Relaxed point defects in NiGe64 (R-3m)

Each is one defect in a periodic cell, named by the atoms that it adds and removes. Nearby atoms may have rearranged, and its site needn't be the most stable one. Unless it was free, the lattice is the bulk crystal's, which may come from another functional.

One Ni vacancy (Ge64), relaxed in r2SCAN:
64
Lattice="-8.0339 4.6384 6.5761 -8.0339 -4.6384 -6.5761 0 -9.2768 6.5761" pbc="T T T"
Ge -8.034 -6.957 -3.7
Ge -10.042 -3.479 -3.7
Ge -6.026 -3.479 -3.7
Ge -8.034 -4.638 -2.875
Ge -8.034 -11.596 -0.412
Ge -10.043 -8.117 -0.412
Ge -6.025 -8.117 -0.412
Ge -12.051 -4.639 -0.412
Ge -8.034 -4.638 -0.411
Ge -4.017 -4.639 -0.412
Ge -14.059 -1.16 -0.412
Ge -10.042 -1.16 -0.412
Ge -6.026 -1.16 -0.412
Ge -2.008 -1.16 -0.412
Ge -8.034 -9.277 0.411
Ge -10.043 -5.798 0.412
Ge -6.025 -5.798 0.412
Ge -12.051 -2.319 0.411
Ge -8.034 -2.319 0.412
Ge -4.017 -2.319 0.411
Ge -12.051 -9.276 2.876
Ge -8.034 -9.276 2.875
Ge -4.017 -9.276 2.876
Ge -14.059 -5.798 2.876
Ge -10.043 -5.798 2.876
Ge -6.025 -5.798 2.876
Ge -2.009 -5.798 2.876
Ge -12.051 -2.319 2.875
Ge -8.034 -2.319 2.876
Ge -4.017 -2.319 2.875
Ge -10.042 1.159 2.876
Ge -6.026 1.159 2.876
Ge -10.042 -10.436 3.7
Ge -6.026 -10.436 3.7
Ge -12.051 -6.957 3.701
Ge -8.034 -6.958 3.7
Ge -4.017 -6.957 3.701
Ge -14.059 -3.479 3.7
Ge -10.043 -3.479 3.7
Ge -6.025 -3.479 3.7
Ge -2.009 -3.479 3.7
Ge -12.051 0 3.7
Ge -8.034 0 3.701
Ge -4.017 0 3.7
Ge -12.051 -6.958 6.165
Ge -8.034 -6.958 6.164
Ge -4.017 -6.958 6.165
Ge -10.043 -3.479 6.164
Ge -6.025 -3.479 6.164
Ge -8.034 0 6.165
Ge -14.059 -8.117 6.989
Ge -10.042 -8.117 6.988
Ge -6.026 -8.117 6.988
Ge -2.008 -8.117 6.989
Ge -12.051 -4.638 6.988
Ge -8.034 -4.638 6.987
Ge -4.017 -4.638 6.988
Ge -10.043 -1.16 6.988
Ge -6.025 -1.16 6.988
Ge -8.034 2.319 6.989
Ge -8.034 -4.638 9.451
Ge -10.042 -5.798 10.276
Ge -6.026 -5.798 10.276
Ge -8.034 -2.319 10.276

One interstitial H atom (Ge64HNi, charge +1), loosely relaxed in r2SCAN:
66
Lattice="-8.0339 4.6384 6.5761 -8.0339 -4.6384 -6.5761 0 -9.2768 6.5761" pbc="T T T"
Ge -8.027 -6.959 -3.698
Ge -6.019 -3.473 -3.661
Ge -10.056 -3.508 -3.618
Ge -8.022 -4.65 -2.861
Ge -8.303 -11.351 -0.684
Ge -14.053 -1.165 -0.472
Ge -2.012 -1.225 -0.482
Ge -10.01 -8.094 -0.403
Ge -5.984 -8.082 -0.43
Ge -12.068 -4.631 -0.427
Ge -8.034 -4.637 -0.407
Ge -4.024 -4.626 -0.437
Ge -10.052 -1.15 -0.434
Ge -6.024 -1.15 -0.413
Ni -8.072 -13.584 -0.046
Ge -7.971 -9.197 0.436
Ge -10.054 -5.771 0.4
Ge -6.018 -5.775 0.415
Ge -12.04 -2.327 0.429
Ge -8.035 -2.316 0.402
Ge -4.034 -2.33 0.443
Ge -12.043 -9.279 2.847
Ge -13.994 -5.774 2.793
Ge -1.988 -5.785 2.793
Ge -10.045 1.158 2.845
Ge -8.018 -9.286 2.885
Ge -4.016 -9.272 2.851
Ge -10.022 -5.794 2.855
Ge -5.996 -5.81 2.875
Ge -12.047 -2.31 2.884
Ge -8.026 -2.32 2.858
Ge -3.998 -2.33 2.9
Ge -6.031 1.154 2.853
Ge -10.045 -10.433 3.684
Ge -6.009 -10.425 3.708
Ge -12.032 -6.958 3.658
Ge -8.02 -6.958 3.679
Ge -3.97 -6.962 3.691
Ge -14.049 -3.479 3.685
Ge -10.03 -3.479 3.684
Ge -6.02 -3.489 3.685
Ge -1.984 -3.495 3.706
Ge -12.037 0.008 3.693
Ge -8.033 0.003 3.666
Ge -4.043 -0.01 3.713
H -1.776 -6.304 5.583
Ge -8.084 -6.953 6.133
Ge -12.098 -6.915 6.114
Ge -10.022 -3.47 6.138
Ge -6.009 -3.493 6.14
Ge -8.031 -0.009 6.115
Ge -4.067 -6.967 6.164
Ge -6.016 -1.162 6.937
Ge -10.055 -1.138 6.931
Ge -10.095 -8.118 6.967
Ge -6.083 -8.116 6.979
Ge -12.033 -4.609 6.97
Ge -8.023 -4.642 6.959
Ge -3.991 -4.636 6.972
Ge -8.028 2.303 6.995
Ge -2.198 -8.253 7.116
Ge -13.991 -8.163 7.056
Ge -8.021 -4.646 9.411
Ge -7.971 -2.29 10.073
Ge -10.043 -5.796 10.218
Ge -6.017 -5.802 10.227

One interstitial H atom (Ge64HNi, charge -1), loosely relaxed in r2SCAN:
66
Lattice="-8.0339 4.6384 6.5761 -8.0339 -4.6384 -6.5761 0 -9.2768 6.5761" pbc="T T T"
Ni -8.033 -4.649 -6.442
H -8.035 -4.436 -4.961
Ge -8.035 -6.983 -3.666
Ge -10.085 -3.44 -3.652
Ge -5.982 -3.44 -3.652
Ge -8.034 -4.615 -2.956
Ge -8.035 -11.555 -0.46
Ge -8.035 -4.657 -0.451
Ge -14.031 -1.159 -0.473
Ge -2.037 -1.159 -0.473
Ge -10.049 -8.108 -0.393
Ge -6.02 -8.107 -0.394
Ge -12.056 -4.612 -0.38
Ge -4.013 -4.612 -0.38
Ge -10.042 -1.144 -0.4
Ge -6.027 -1.144 -0.4
Ge -8.034 -9.266 0.428
Ge -10.036 -5.778 0.422
Ge -6.033 -5.778 0.422
Ge -12.059 -2.284 0.442
Ge -8.034 -2.328 0.397
Ge -4.01 -2.284 0.441
Ge -12.047 -9.259 2.833
Ge -4.02 -9.259 2.834
Ge -8.034 -9.273 2.893
Ge -14.055 -5.77 2.852
Ge -10.043 -5.779 2.876
Ge -6.026 -5.778 2.876
Ge -2.015 -5.769 2.852
Ge -12.064 -2.278 2.909
Ge -8.035 -2.303 2.857
Ge -4.004 -2.278 2.909
Ge -10.036 1.182 2.857
Ge -6.032 1.183 2.858
Ge -10.06 -10.401 3.72
Ge -6.008 -10.401 3.72
Ge -12.052 -6.941 3.671
Ge -8.034 -6.941 3.703
Ge -4.018 -6.94 3.671
Ge -14.062 -3.468 3.734
Ge -10.044 -3.453 3.698
Ge -6.025 -3.452 3.698
Ge -2.007 -3.468 3.736
Ge -12.023 0.047 3.745
Ge -8.034 0.027 3.67
Ge -4.044 0.046 3.744
Ge -12.054 -6.964 6.123
Ge -4.014 -6.964 6.123
Ge -8.034 0.02 6.131
Ge -8.034 -6.939 6.168
Ge -10.041 -3.461 6.162
Ge -6.028 -3.461 6.162
Ge -10.044 -8.098 6.976
Ge -6.024 -8.098 6.977
Ge -12.05 -4.635 6.962
Ge -8.035 -4.615 7
Ge -4.02 -4.635 6.961
Ge -10.042 -1.136 6.978
Ge -6.027 -1.136 6.978
Ge -8.034 2.293 7.028
Ge -14.042 -8.084 7.05
Ge -2.027 -8.084 7.051
Ge -8.035 -4.604 9.471
Ge -10.066 -5.774 10.243
Ge -6.002 -5.773 10.242
Ge -8.036 -2.259 10.248
